Relaxed surfaces of TaW7 (P4/mmm)

Miller indices refer to the conventional cell with roughly a = 4.5 Å, c = 6.4 Å. A slab's termination, or an adsorbate's site, needn't be the most stable one. Unless it was free, the lattice is the bulk crystal's, which may come from another functional.

A (113) slab (6 Ta and 42 W atoms), relaxed in r2SCAN with the first 20 atoms held:
48
Lattice="6.3605 0 0 3.1803 11.474 0 0 0 25.0454" pbc="T T F"
W 3.18 3.541 10.529
Ta 6.361 3.541 10.529
W 4.77 5.757 10.983
W 7.951 5.757 10.983
W 3.18 7.956 11.412
W 6.361 7.956 11.412
W 4.77 10.154 11.841
W 7.951 10.154 11.841
Ta 3.18 0.896 12.295
W 6.361 0.896 12.295
W 1.59 3.112 12.75
W 4.77 3.112 12.75
W 3.18 5.311 13.179
W 6.361 5.311 13.179
W 4.77 7.51 13.608
W 7.951 7.51 13.608
Ta 3.18 9.726 14.062
W 6.361 9.726 14.062
W 1.59 0.468 14.517
W 4.77 0.468 14.517
W 4.762 11.149 7.646
W 7.959 11.149 7.646
W 3.18 1.73 7.966
W 6.361 1.734 7.983
W 1.59 3.92 8.38
W 4.77 3.92 8.38
Ta 3.18 6.188 8.745
W 6.361 6.162 8.869
W 4.795 8.375 9.228
W 7.926 8.375 9.228
W 3.18 10.565 9.634
W 6.361 10.578 9.645
W 1.59 1.327 10.114
W 4.77 1.327 10.114
W 3.18 2.68 14.929
W 6.361 2.655 14.904
W 1.591 4.885 15.377
W 4.77 4.885 15.377
W 3.18 7.145 15.786
Ta 6.361 7.107 15.932
W 4.766 9.332 16.216
W 7.955 9.332 16.216
W 3.18 0.047 16.628
W 6.361 0.064 16.617
W 1.604 2.236 17.066
W 4.757 2.236 17.066
W 6.361 4.213 17.393
Ta 3.18 4.47 17.447
